Relaxed structures from a DFT study of these cases:
- a 2-atom Bi cluster on Co(0001)
- a single Bi adatom on Co(0001)
- a 3-atom Bi cluster on Co(0001)
- a 4-atom Bi cluster on Co(0001)

They can include metastable forms and reference structures, such as a clean host or a free molecule. Learned potentials proposed many of the starting structures, and made any amorphous part.

A slab (BiCo64, net moment 111.1 μB), relaxed in RPBE with the first 32 atoms held:
65
Lattice="10.0624 0 0 5.0312 8.7143 0 0 0 25.014" pbc="T T F"
Co 0 0 2.042
Co 2.516 0 2.042
Co 5.031 0 2.042
Co 7.547 0 2.042
Co 1.258 2.179 2.042
Co 3.773 2.179 2.042
Co 6.289 2.179 2.042
Co 8.804 2.179 2.042
Co 2.516 4.357 2.042
Co 5.031 4.357 2.042
Co 7.547 4.357 2.042
Co 10.062 4.357 2.042
Co 3.773 6.536 2.042
Co 6.289 6.536 2.042
Co 8.804 6.536 2.042
Co 11.32 6.536 2.042
Co 2.516 1.452 4.087
Co 5.031 1.452 4.087
Co 7.547 1.452 4.087
Co 10.062 1.452 4.087
Co 3.773 3.631 4.087
Co 6.289 3.631 4.087
Co 8.804 3.631 4.087
Co 11.32 3.631 4.087
Co 5.031 5.81 4.087
Co 7.547 5.81 4.087
Co 10.062 5.81 4.087
Co 12.578 5.81 4.087
Co 6.289 7.988 4.087
Co 8.804 7.988 4.087
Co 11.32 7.988 4.087
Co 13.836 7.988 4.087
Co 2.518 0.001 6.176
Co 5.032 0 6.175
Co 7.546 0.001 6.176
Co 3.774 2.177 6.176
Co 6.29 2.177 6.175
Co 8.808 2.182 6.178
Co 11.318 2.182 6.178
Co 2.521 4.36 6.164
Co 5.032 4.355 6.173
Co 7.543 4.36 6.164
Co 10.063 4.353 6.179
Co 6.291 6.537 6.174
Co 8.807 6.537 6.176
Co 11.319 6.537 6.176
Co 13.835 6.537 6.174
Co 5.032 8.708 6.162
Co 10.063 1.414 8.146
Co 5.032 1.453 8.133
Co 3.772 3.632 8.136
Co 6.291 3.632 8.136
Co 5.032 5.81 8.136
Co 7.547 5.808 8.136
Co 12.578 5.808 8.136
Co 6.289 7.988 8.136
Co 8.805 7.989 8.133
Co 11.321 7.989 8.133
Co 13.837 7.988 8.136
Co 2.509 1.458 8.161
Co 7.555 1.458 8.161
Co 8.775 3.65 8.152
Co 11.35 3.65 8.152
Co 10.063 5.802 8.16
Bi 10.062 2.881 10.335

A slab (BiCo64, net moment 110.9 μB), relaxed in RPBE with the first 32 atoms held:
65
Lattice="10.0624 0 0 5.0312 8.7143 0 0 0 25.014" pbc="T T F"
Co 0 0 2.042
Co 2.516 0 2.042
Co 5.031 0 2.042
Co 7.547 0 2.042
Co 1.258 2.179 2.042
Co 3.773 2.179 2.042
Co 6.289 2.179 2.042
Co 8.804 2.179 2.042
Co 2.516 4.357 2.042
Co 5.031 4.357 2.042
Co 7.547 4.357 2.042
Co 10.062 4.357 2.042
Co 3.773 6.536 2.042
Co 6.289 6.536 2.042
Co 8.804 6.536 2.042
Co 11.32 6.536 2.042
Co 2.516 1.452 4.087
Co 5.031 1.452 4.087
Co 7.547 1.452 4.087
Co 10.062 1.452 4.087
Co 3.773 3.631 4.087
Co 6.289 3.631 4.087
Co 8.804 3.631 4.087
Co 11.32 3.631 4.087
Co 5.031 5.81 4.087
Co 7.547 5.81 4.087
Co 10.062 5.81 4.087
Co 12.578 5.81 4.087
Co 6.289 7.988 4.087
Co 8.804 7.988 4.087
Co 11.32 7.988 4.087
Co 13.836 7.988 4.087
Co 2.517 0.001 6.185
Co 5.031 0.001 6.185
Co 1.26 2.179 6.175
Co 3.774 2.178 6.185
Co 6.288 2.178 6.175
Co 8.805 2.177 6.176
Co 2.523 4.353 6.167
Co 5.026 4.353 6.167
Co 7.545 4.359 6.176
Co 10.065 4.359 6.176
Co 3.774 6.536 6.192
Co 6.291 6.544 6.167
Co 8.805 6.537 6.175
Co 11.32 6.544 6.167
Co 5.039 8.712 6.167
Co 12.571 8.712 6.167
Co 2.513 1.454 8.14
Co 5.034 1.454 8.14
Co 7.546 1.455 8.137
Co 10.064 1.455 8.136
Co 6.291 3.629 8.137
Co 8.805 3.631 8.135
Co 11.32 3.629 8.136
Co 5.082 5.781 8.145
Co 7.55 5.81 8.137
Co 10.06 5.81 8.137
Co 12.528 5.781 8.145
Co 8.805 7.985 8.14
Co 13.836 8.046 8.145
Co 3.774 3.643 8.157
Co 6.279 7.982 8.157
Co 11.331 7.982 8.158
Bi 13.834 6.536 10.314

A slab (BiCo64, net moment 115.7 μB), relaxed in r2SCAN+rVV10 with the first 32 atoms held:
65
Lattice="9.8556 0 0 4.9278 8.5352 0 0 0 24.5" pbc="T T F"
Co 0 0 2
Co 2.464 0 2
Co 4.928 0 2
Co 7.392 0 2
Co 1.232 2.134 2
Co 3.695 2.134 2
Co 6.16 2.134 2
Co 8.623 2.134 2
Co 2.464 4.268 2
Co 4.928 4.268 2
Co 7.392 4.268 2
Co 9.855 4.268 2
Co 3.695 6.402 2
Co 6.16 6.402 2
Co 8.623 6.402 2
Co 11.087 6.402 2
Co 2.464 1.422 4.003
Co 4.928 1.422 4.003
Co 7.392 1.422 4.003
Co 9.855 1.422 4.003
Co 3.695 3.556 4.003
Co 6.16 3.556 4.003
Co 8.623 3.556 4.003
Co 11.087 3.556 4.003
Co 4.928 5.691 4.003
Co 7.392 5.691 4.003
Co 9.855 5.691 4.003
Co 12.32 5.691 4.003
Co 6.16 7.824 4.003
Co 8.623 7.824 4.003
Co 11.087 7.824 4.003
Co 13.552 7.824 4.003
Co 0.009 0.001 6.059
Co 2.463 0 6.079
Co 4.929 0 6.079
Co 7.383 0.001 6.059
Co 1.235 2.132 6.067
Co 3.696 2.135 6.079
Co 6.157 2.132 6.067
Co 8.624 2.131 6.064
Co 2.468 4.26 6.059
Co 4.925 4.26 6.059
Co 7.39 4.269 6.064
Co 9.858 4.269 6.064
Co 3.696 6.402 6.072
Co 6.165 6.409 6.06
Co 8.624 6.405 6.067
Co 11.083 6.409 6.059
Co 2.462 1.424 7.997
Co 4.931 1.424 7.997
Co 7.391 1.423 7.989
Co 9.857 1.423 7.989
Co 3.696 3.574 8.012
Co 6.16 3.556 7.989
Co 8.624 3.557 7.984
Co 11.088 3.556 7.989
Co 4.968 5.668 7.996
Co 7.392 5.691 7.99
Co 9.855 5.691 7.989
Co 12.28 5.667 7.995
Co 6.145 7.816 8.012
Co 8.624 7.822 7.997
Co 11.103 7.816 8.012
Co 13.552 7.87 7.996
Bi 13.55 6.402 10.147

A slab (Bi2Co64, net moment 110.3 μB), relaxed in RPBE with the first 32 atoms held:
66
Lattice="10.0624 0 0 5.0312 8.7143 0 0 0 25.014" pbc="T T F"
Co 0 0 2.042
Co 2.516 0 2.042
Co 5.031 0 2.042
Co 7.547 0 2.042
Co 1.258 2.179 2.042
Co 3.773 2.179 2.042
Co 6.289 2.179 2.042
Co 8.804 2.179 2.042
Co 2.516 4.357 2.042
Co 5.031 4.357 2.042
Co 7.547 4.357 2.042
Co 10.062 4.357 2.042
Co 3.773 6.536 2.042
Co 6.289 6.536 2.042
Co 8.804 6.536 2.042
Co 11.32 6.536 2.042
Co 2.516 1.452 4.087
Co 5.031 1.452 4.087
Co 7.547 1.452 4.087
Co 10.062 1.452 4.087
Co 3.773 3.631 4.087
Co 6.289 3.631 4.087
Co 8.804 3.631 4.087
Co 11.32 3.631 4.087
Co 5.031 5.81 4.087
Co 7.547 5.81 4.087
Co 10.062 5.81 4.087
Co 12.578 5.81 4.087
Co 6.289 7.988 4.087
Co 8.804 7.988 4.087
Co 11.32 7.988 4.087
Co 13.836 7.988 4.087
Co 0.009 0.002 6.161
Co 5.033 -0.001 6.18
Co 1.261 2.177 6.172
Co 3.777 2.179 6.179
Co 6.291 2.175 6.161
Co 8.805 2.179 6.174
Co 2.519 4.349 6.161
Co 5.033 4.36 6.175
Co 7.539 4.362 6.18
Co 10.063 4.358 6.174
Co 6.288 6.534 6.176
Co 8.809 6.537 6.162
Co 11.322 6.539 6.164
Co 13.832 6.538 6.19
Co 7.548 8.712 6.179
Co 12.576 8.712 6.164
Co 2.516 1.452 8.132
Co 5.038 1.45 8.135
Co 7.547 1.452 8.134
Co 10.063 1.456 8.13
Co 6.281 3.586 8.141
Co 8.797 3.635 8.15
Co 11.318 3.629 8.13
Co 7.581 5.838 8.141
Co 10.062 5.81 8.134
Co 12.534 5.77 8.142
Co 8.81 7.983 8.135
Co 11.337 7.979 8.146
Co 13.848 8.046 8.143
Co 3.77 3.63 8.157
Co 5.042 5.803 8.165
Co 6.288 7.992 8.157
Bi 6.462 4.982 10.385
Bi 13.647 6.644 10.375

A slab (Bi2Co64, net moment 110.6 μB), relaxed in RPBE with the first 32 atoms held:
66
Lattice="10.0624 0 0 5.0312 8.7143 0 0 0 25.014" pbc="T T F"
Co 0 0 2.042
Co 2.516 0 2.042
Co 5.031 0 2.042
Co 7.547 0 2.042
Co 1.258 2.179 2.042
Co 3.773 2.179 2.042
Co 6.289 2.179 2.042
Co 8.804 2.179 2.042
Co 2.516 4.357 2.042
Co 5.031 4.357 2.042
Co 7.547 4.357 2.042
Co 10.062 4.357 2.042
Co 3.773 6.536 2.042
Co 6.289 6.536 2.042
Co 8.804 6.536 2.042
Co 11.32 6.536 2.042
Co 2.516 1.452 4.087
Co 5.031 1.452 4.087
Co 7.547 1.452 4.087
Co 10.062 1.452 4.087
Co 3.773 3.631 4.087
Co 6.289 3.631 4.087
Co 8.804 3.631 4.087
Co 11.32 3.631 4.087
Co 5.031 5.81 4.087
Co 7.547 5.81 4.087
Co 10.062 5.81 4.087
Co 12.578 5.81 4.087
Co 6.289 7.988 4.087
Co 8.804 7.988 4.087
Co 11.32 7.988 4.087
Co 13.836 7.988 4.087
Co 5.031 0.002 6.181
Co 7.548 0.002 6.181
Co 3.769 2.18 6.181
Co 6.29 2.174 6.183
Co 8.811 2.18 6.181
Co 11.321 2.191 6.185
Co 5.036 4.356 6.154
Co 7.543 4.356 6.154
Co 10.07 4.35 6.182
Co 12.571 4.35 6.182
Co 6.289 6.534 6.168
Co 8.81 6.532 6.174
Co 11.321 6.538 6.179
Co 13.831 6.532 6.173
Co 5.031 8.708 6.156
Co 7.549 8.708 6.156
Co 6.289 3.632 8.131
Co 3.808 3.669 8.123
Co 8.77 3.669 8.123
Co 5.032 5.809 8.128
Co 7.546 5.809 8.128
Co 6.29 7.983 8.123
Co 8.806 7.981 8.135
Co 11.321 7.992 8.133
Co 13.835 7.981 8.135
Co 2.507 1.394 8.154
Co 10.072 1.395 8.155
Co 5.024 1.454 8.167
Co 7.555 1.454 8.168
Co 11.32 3.627 8.213
Co 10.064 5.808 8.152
Co 12.577 5.808 8.152
Bi 2.879 2.773 10.398
Bi 9.696 2.776 10.399

A slab (Bi2Co64, net moment 110.6 μB), relaxed in RPBE with the first 32 atoms held:
66
Lattice="10.0624 0 0 5.0312 8.7143 0 0 0 25.014" pbc="T T F"
Co 0 0 2.042
Co 2.516 0 2.042
Co 5.031 0 2.042
Co 7.547 0 2.042
Co 1.258 2.179 2.042
Co 3.773 2.179 2.042
Co 6.289 2.179 2.042
Co 8.804 2.179 2.042
Co 2.516 4.357 2.042
Co 5.031 4.357 2.042
Co 7.547 4.357 2.042
Co 10.062 4.357 2.042
Co 3.773 6.536 2.042
Co 6.289 6.536 2.042
Co 8.804 6.536 2.042
Co 11.32 6.536 2.042
Co 2.516 1.452 4.087
Co 5.031 1.452 4.087
Co 7.547 1.452 4.087
Co 10.062 1.452 4.087
Co 3.773 3.631 4.087
Co 6.289 3.631 4.087
Co 8.804 3.631 4.087
Co 11.32 3.631 4.087
Co 5.031 5.81 4.087
Co 7.547 5.81 4.087
Co 10.062 5.81 4.087
Co 12.578 5.81 4.087
Co 6.289 7.988 4.087
Co 8.804 7.988 4.087
Co 11.32 7.988 4.087
Co 13.836 7.988 4.087
Co 2.517 -0.001 6.179
Co 5.034 0.004 6.179
Co 7.544 0.01 6.18
Co 3.768 2.18 6.156
Co 6.298 2.173 6.185
Co 8.794 2.176 6.18
Co 11.314 2.175 6.171
Co 5.026 4.362 6.153
Co 7.546 4.353 6.178
Co 10.063 4.361 6.153
Co 12.576 4.357 6.166
Co 6.29 6.534 6.179
Co 8.8 6.538 6.181
Co 11.316 6.532 6.152
Co 13.834 6.542 6.172
Co 5.032 8.713 6.177
Co 2.509 1.454 8.135
Co 10.059 1.451 8.149
Co 3.77 3.632 8.123
Co 8.854 3.641 8.125
Co 11.321 3.63 8.127
Co 5.025 5.814 8.134
Co 10.063 5.807 8.13
Co 12.576 5.808 8.127
Co 11.335 7.938 8.12
Co 6.292 7.986 8.133
Co 4.987 1.484 8.158
Co 7.544 1.453 8.212
Co 6.236 3.655 8.152
Co 7.545 5.803 8.166
Co 8.81 7.992 8.166
Co 13.835 7.99 8.151
Bi 6.005 0.466 10.401
Bi 7.604 3.281 10.402

A slab (Bi2Co64, net moment 110.3 μB), relaxed in RPBE with the first 32 atoms held:
66
Lattice="10.0624 0 0 5.0312 8.7143 0 0 0 25.014" pbc="T T F"
Co 0 0 2.042
Co 2.516 0 2.042
Co 5.031 0 2.042
Co 7.547 0 2.042
Co 1.258 2.179 2.042
Co 3.773 2.179 2.042
Co 6.289 2.179 2.042
Co 8.804 2.179 2.042
Co 2.516 4.357 2.042
Co 5.031 4.357 2.042
Co 7.547 4.357 2.042
Co 10.062 4.357 2.042
Co 3.773 6.536 2.042
Co 6.289 6.536 2.042
Co 8.804 6.536 2.042
Co 11.32 6.536 2.042
Co 2.516 1.452 4.087
Co 5.031 1.452 4.087
Co 7.547 1.452 4.087
Co 10.062 1.452 4.087
Co 3.773 3.631 4.087
Co 6.289 3.631 4.087
Co 8.804 3.631 4.087
Co 11.32 3.631 4.087
Co 5.031 5.81 4.087
Co 7.547 5.81 4.087
Co 10.062 5.81 4.087
Co 12.578 5.81 4.087
Co 6.289 7.988 4.087
Co 8.804 7.988 4.087
Co 11.32 7.988 4.087
Co 13.836 7.988 4.087
Co 2.513 0.001 6.179
Co 5.032 0.001 6.177
Co 7.548 0.001 6.174
Co 10.06 0 6.175
Co 1.262 2.181 6.158
Co 3.774 2.18 6.178
Co 6.286 2.181 6.162
Co 8.803 2.169 6.177
Co 2.519 4.356 6.163
Co 5.028 4.355 6.161
Co 7.546 4.357 6.172
Co 10.063 4.356 6.171
Co 3.774 6.53 6.186
Co 6.295 6.542 6.16
Co 8.805 6.538 6.171
Co 11.314 6.541 6.16
Co 2.514 1.459 8.134
Co 5.034 1.458 8.135
Co 7.509 1.466 8.145
Co 10.105 1.47 8.139
Co 3.774 3.649 8.145
Co 6.289 3.63 8.133
Co 8.804 3.624 8.148
Co 11.32 3.631 8.133
Co 5.087 5.789 8.14
Co 7.549 5.809 8.13
Co 10.06 5.808 8.129
Co 12.524 5.791 8.143
Co 8.804 7.988 8.132
Co 6.289 7.985 8.16
Co 11.316 7.985 8.156
Co 13.833 7.996 8.163
Bi 8.823 0.91 10.387
Bi 3.785 6.31 10.376

A slab (Bi2Co64, net moment 115.4 μB), relaxed in r2SCAN+rVV10 with the first 32 atoms held:
66
Lattice="9.8556 0 0 4.9278 8.5352 0 0 0 24.5" pbc="T T F"
Co 0 0 2
Co 2.464 0 2
Co 4.928 0 2
Co 7.392 0 2
Co 1.232 2.134 2
Co 3.695 2.134 2
Co 6.16 2.134 2
Co 8.623 2.134 2
Co 2.464 4.268 2
Co 4.928 4.268 2
Co 7.392 4.268 2
Co 9.855 4.268 2
Co 3.695 6.402 2
Co 6.16 6.402 2
Co 8.623 6.402 2
Co 11.087 6.402 2
Co 2.464 1.422 4.003
Co 4.928 1.422 4.003
Co 7.392 1.422 4.003
Co 9.855 1.422 4.003
Co 3.695 3.556 4.003
Co 6.16 3.556 4.003
Co 8.623 3.556 4.003
Co 11.087 3.556 4.003
Co 4.928 5.691 4.003
Co 7.392 5.691 4.003
Co 9.855 5.691 4.003
Co 12.32 5.691 4.003
Co 6.16 7.824 4.003
Co 8.623 7.824 4.003
Co 11.087 7.824 4.003
Co 13.552 7.824 4.003
Co 0.011 0.002 6.061
Co 1.237 2.131 6.066
Co 3.7 2.136 6.076
Co 6.162 2.127 6.06
Co 8.627 2.134 6.068
Co 2.468 4.257 6.06
Co 4.931 4.269 6.072
Co 7.386 4.271 6.074
Co 9.858 4.266 6.068
Co 3.696 6.402 6.085
Co 6.16 6.398 6.073
Co 8.63 6.403 6.061
Co 11.09 6.404 6.06
Co 7.392 8.531 6.077
Co 9.86 8.533 6.078
Co 12.319 8.533 6.06
Co 2.466 1.421 7.99
Co 4.937 1.42 7.996
Co 7.391 1.424 7.99
Co 9.855 1.424 7.987
Co 6.152 3.517 8.008
Co 3.693 3.559 8.017
Co 8.615 3.562 8.008
Co 11.086 3.556 7.987
Co 4.939 5.684 8.036
Co 7.422 5.717 8.009
Co 9.854 5.691 7.99
Co 12.28 5.656 8.001
Co 6.156 7.826 8.017
Co 8.631 7.818 7.996
Co 11.106 7.814 8.008
Co 13.561 7.876 8.002
Bi 6.324 4.883 10.229
Bi 13.353 6.516 10.216

A slab (Bi3Co64, net moment 110.2 μB), relaxed in RPBE with the first 32 atoms held:
67
Lattice="10.0624 0 0 5.0312 8.7143 0 0 0 25.014" pbc="T T F"
Co 0 0 2.042
Co 2.516 0 2.042
Co 5.031 0 2.042
Co 7.547 0 2.042
Co 1.258 2.179 2.042
Co 3.773 2.179 2.042
Co 6.289 2.179 2.042
Co 8.804 2.179 2.042
Co 2.516 4.357 2.042
Co 5.031 4.357 2.042
Co 7.547 4.357 2.042
Co 10.062 4.357 2.042
Co 3.773 6.536 2.042
Co 6.289 6.536 2.042
Co 8.804 6.536 2.042
Co 11.32 6.536 2.042
Co 2.516 1.452 4.087
Co 5.031 1.452 4.087
Co 7.547 1.452 4.087
Co 10.062 1.452 4.087
Co 3.773 3.631 4.087
Co 6.289 3.631 4.087
Co 8.804 3.631 4.087
Co 11.32 3.631 4.087
Co 5.031 5.81 4.087
Co 7.547 5.81 4.087
Co 10.062 5.81 4.087
Co 12.578 5.81 4.087
Co 6.289 7.988 4.087
Co 8.804 7.988 4.087
Co 11.32 7.988 4.087
Co 13.836 7.988 4.087
Co 5.034 0.001 6.146
Co 7.545 0.002 6.146
Co 6.289 2.176 6.146
Co 1.258 2.178 6.175
Co 3.771 2.181 6.172
Co 8.808 2.18 6.171
Co 2.517 4.358 6.175
Co 5.037 4.369 6.177
Co 7.542 4.369 6.178
Co 10.062 4.358 6.175
Co 3.786 6.535 6.177
Co 6.29 6.536 6.229
Co 8.793 6.534 6.178
Co 11.32 6.532 6.172
Co 5.039 8.705 6.178
Co 7.54 8.705 6.178
Co 2.519 1.46 8.146
Co 5.033 1.451 8.119
Co 7.545 1.452 8.119
Co 10.059 1.459 8.146
Co 3.77 3.625 8.146
Co 6.29 3.58 8.099
Co 8.809 3.624 8.145
Co 11.32 3.631 8.125
Co 10.07 5.809 8.147
Co 12.57 5.81 8.146
Co 8.848 8.014 8.1
Co 11.32 7.99 8.119
Co 13.791 8.014 8.099
Co 5.002 5.794 8.218
Co 7.575 5.792 8.218
Co 6.289 8.022 8.218
Bi 6.285 4.659 10.475
Bi 4.665 7.478 10.474
Bi 7.916 7.471 10.475

A slab (Bi3Co64, net moment 110.1 μB), relaxed in RPBE with the first 32 atoms held:
67
Lattice="10.0624 0 0 5.0312 8.7143 0 0 0 25.014" pbc="T T F"
Co 0 0 2.042
Co 2.516 0 2.042
Co 5.031 0 2.042
Co 7.547 0 2.042
Co 1.258 2.179 2.042
Co 3.773 2.179 2.042
Co 6.289 2.179 2.042
Co 8.804 2.179 2.042
Co 2.516 4.357 2.042
Co 5.031 4.357 2.042
Co 7.547 4.357 2.042
Co 10.062 4.357 2.042
Co 3.773 6.536 2.042
Co 6.289 6.536 2.042
Co 8.804 6.536 2.042
Co 11.32 6.536 2.042
Co 2.516 1.452 4.087
Co 5.031 1.452 4.087
Co 7.547 1.452 4.087
Co 10.062 1.452 4.087
Co 3.773 3.631 4.087
Co 6.289 3.631 4.087
Co 8.804 3.631 4.087
Co 11.32 3.631 4.087
Co 5.031 5.81 4.087
Co 7.547 5.81 4.087
Co 10.062 5.81 4.087
Co 12.578 5.81 4.087
Co 6.289 7.988 4.087
Co 8.804 7.988 4.087
Co 11.32 7.988 4.087
Co 13.836 7.988 4.087
Co 0.001 0 6.146
Co 5.032 0.003 6.194
Co 1.259 2.174 6.175
Co 3.769 2.179 6.161
Co 6.295 2.179 6.161
Co 8.804 2.174 6.175
Co 2.516 4.35 6.155
Co 7.548 4.35 6.155
Co 5.032 4.357 6.174
Co 10.063 4.359 6.178
Co 6.295 6.539 6.183
Co 8.804 6.537 6.174
Co 11.322 6.537 6.173
Co 13.832 6.539 6.183
Co 7.551 8.707 6.179
Co 12.575 8.707 6.18
Co 10.062 1.449 8.128
Co 5.032 1.51 8.133
Co 3.774 3.634 8.127
Co 6.29 3.634 8.128
Co 8.803 3.626 8.129
Co 11.324 3.626 8.128
Co 7.557 5.759 8.129
Co 12.57 5.759 8.129
Co 6.26 8.014 8.15
Co 13.866 8.014 8.15
Co 2.52 1.453 8.15
Co 7.543 1.452 8.151
Co 5.032 5.814 8.172
Co 10.063 5.799 8.167
Co 8.794 7.977 8.177
Co 11.332 7.976 8.177
Bi 7.357 7.081 10.39
Bi 12.768 7.08 10.39
Bi 5.031 0.255 10.457

A slab (Bi3Co64, net moment 115.3 μB), relaxed in r2SCAN+rVV10 with the first 32 atoms held:
67
Lattice="9.8556 0 0 4.9278 8.5352 0 0 0 24.5" pbc="T T F"
Co 0 0 2
Co 2.464 0 2
Co 4.928 0 2
Co 7.392 0 2
Co 1.232 2.134 2
Co 3.695 2.134 2
Co 6.16 2.134 2
Co 8.623 2.134 2
Co 2.464 4.268 2
Co 4.928 4.268 2
Co 7.392 4.268 2
Co 9.855 4.268 2
Co 3.695 6.402 2
Co 6.16 6.402 2
Co 8.623 6.402 2
Co 11.087 6.402 2
Co 2.464 1.422 4.003
Co 4.928 1.422 4.003
Co 7.392 1.422 4.003
Co 9.855 1.422 4.003
Co 3.695 3.556 4.003
Co 6.16 3.556 4.003
Co 8.623 3.556 4.003
Co 11.087 3.556 4.003
Co 4.928 5.691 4.003
Co 7.392 5.691 4.003
Co 9.855 5.691 4.003
Co 12.32 5.691 4.003
Co 6.16 7.824 4.003
Co 8.623 7.824 4.003
Co 11.087 7.824 4.003
Co 13.552 7.824 4.003
Co 4.931 0.002 6.045
Co 7.389 0.002 6.045
Co 6.16 2.131 6.045
Co 1.232 2.132 6.071
Co 3.692 2.136 6.069
Co 8.628 2.136 6.069
Co 2.466 4.269 6.071
Co 4.929 4.281 6.078
Co 7.391 4.281 6.077
Co 9.854 4.269 6.071
Co 3.708 6.396 6.077
Co 6.16 6.402 6.131
Co 8.612 6.396 6.078
Co 11.088 6.397 6.069
Co 4.939 8.528 6.078
Co 7.381 8.528 6.078
Co 2.47 1.429 8.006
Co 4.932 1.42 7.981
Co 7.388 1.42 7.981
Co 9.851 1.429 8.006
Co 3.694 3.549 8.006
Co 6.16 3.512 7.967
Co 8.626 3.549 8.006
Co 11.088 3.557 7.984
Co 9.863 5.692 8.006
Co 12.312 5.692 8.006
Co 8.662 7.846 7.967
Co 11.088 7.829 7.981
Co 13.513 7.846 7.967
Co 4.91 5.681 8.097
Co 7.409 5.68 8.097
Co 6.16 7.845 8.097
Bi 6.157 4.548 10.319
Bi 4.556 7.331 10.32
Bi 7.767 7.326 10.32

A slab (Bi4Co64, net moment 109.9 μB), relaxed in RPBE with the first 32 atoms held:
68
Lattice="10.0624 0 0 5.0312 8.7143 0 0 0 25.014" pbc="T T F"
Co 0 0 2.042
Co 2.516 0 2.042
Co 5.031 0 2.042
Co 7.547 0 2.042
Co 1.258 2.179 2.042
Co 3.773 2.179 2.042
Co 6.289 2.179 2.042
Co 8.804 2.179 2.042
Co 2.516 4.357 2.042
Co 5.031 4.357 2.042
Co 7.547 4.357 2.042
Co 10.062 4.357 2.042
Co 3.773 6.536 2.042
Co 6.289 6.536 2.042
Co 8.804 6.536 2.042
Co 11.32 6.536 2.042
Co 2.516 1.452 4.087
Co 5.031 1.452 4.087
Co 7.547 1.452 4.087
Co 10.062 1.452 4.087
Co 3.773 3.631 4.087
Co 6.289 3.631 4.087
Co 8.804 3.631 4.087
Co 11.32 3.631 4.087
Co 5.031 5.81 4.087
Co 7.547 5.81 4.087
Co 10.062 5.81 4.087
Co 12.578 5.81 4.087
Co 6.289 7.988 4.087
Co 8.804 7.988 4.087
Co 11.32 7.988 4.087
Co 13.836 7.988 4.087
Co 2.505 0 6.151
Co 1.252 2.169 6.151
Co 3.769 2.176 6.182
Co 6.278 2.176 6.152
Co 8.81 2.181 6.154
Co 5.023 4.349 6.152
Co 7.546 4.357 6.172
Co 10.067 4.368 6.178
Co 12.57 4.362 6.177
Co 6.294 6.539 6.154
Co 8.816 6.534 6.179
Co 11.319 6.535 6.197
Co 13.833 6.536 6.191
Co 10.063 8.706 6.177
Co 12.576 8.712 6.191
Co 15.084 8.709 6.18
Co 2.505 1.446 8.125
Co 10.048 1.448 8.129
Co 5.032 1.457 8.148
Co 7.545 1.517 8.109
Co 3.777 3.63 8.148
Co 6.287 3.63 8.121
Co 8.805 3.632 8.138
Co 11.314 3.575 8.108
Co 5.087 5.776 8.11
Co 7.55 5.809 8.139
Co 6.278 7.978 8.13
Co 8.753 8.011 8.108
Co 10.06 5.807 8.202
Co 12.589 5.79 8.193
Co 11.308 8.008 8.193
Co 13.836 7.989 8.209
Bi 7.546 0.416 10.482
Bi 11.342 4.677 10.48
Bi 4.136 6.331 10.482
Bi 9.721 7.474 10.479

A slab (Bi4Co64, net moment 109.5 μB), relaxed in RPBE with the first 32 atoms held:
68
Lattice="10.0624 0 0 5.0312 8.7143 0 0 0 25.014" pbc="T T F"
Co 0 0 2.042
Co 2.516 0 2.042
Co 5.031 0 2.042
Co 7.547 0 2.042
Co 1.258 2.179 2.042
Co 3.773 2.179 2.042
Co 6.289 2.179 2.042
Co 8.804 2.179 2.042
Co 2.516 4.357 2.042
Co 5.031 4.357 2.042
Co 7.547 4.357 2.042
Co 10.062 4.357 2.042
Co 3.773 6.536 2.042
Co 6.289 6.536 2.042
Co 8.804 6.536 2.042
Co 11.32 6.536 2.042
Co 2.516 1.452 4.087
Co 5.031 1.452 4.087
Co 7.547 1.452 4.087
Co 10.062 1.452 4.087
Co 3.773 3.631 4.087
Co 6.289 3.631 4.087
Co 8.804 3.631 4.087
Co 11.32 3.631 4.087
Co 5.031 5.81 4.087
Co 7.547 5.81 4.087
Co 10.062 5.81 4.087
Co 12.578 5.81 4.087
Co 6.289 7.988 4.087
Co 8.804 7.988 4.087
Co 11.32 7.988 4.087
Co 13.836 7.988 4.087
Co 1.259 2.179 6.14
Co 6.285 2.181 6.148
Co 5.043 0.001 6.162
Co 10.059 -0.001 6.185
Co 3.771 2.182 6.171
Co 8.809 2.173 6.183
Co 5.029 4.357 6.155
Co 7.552 4.355 6.16
Co 10.064 4.363 6.179
Co 12.573 4.366 6.179
Co 3.776 6.535 6.19
Co 6.295 6.546 6.155
Co 8.803 6.541 6.184
Co 11.32 6.537 6.181
Co 7.539 8.713 6.164
Co 12.582 8.712 6.175
Co 2.512 1.454 8.123
Co 5.031 1.461 8.123
Co 7.498 1.472 8.124
Co 3.778 3.634 8.143
Co 6.289 3.63 8.116
Co 11.32 3.585 8.123
Co 5.079 5.782 8.132
Co 7.51 5.779 8.149
Co 8.815 8.048 8.125
Co 10.101 1.464 8.152
Co 8.797 3.625 8.166
Co 10.062 5.807 8.167
Co 12.57 5.806 8.181
Co 6.3 7.983 8.162
Co 11.311 8.002 8.169
Co 13.833 8 8.173
Bi 8.723 0.974 10.389
Bi 8.608 6.73 10.383
Bi 11.25 4.822 10.47
Bi 4.027 6.448 10.472
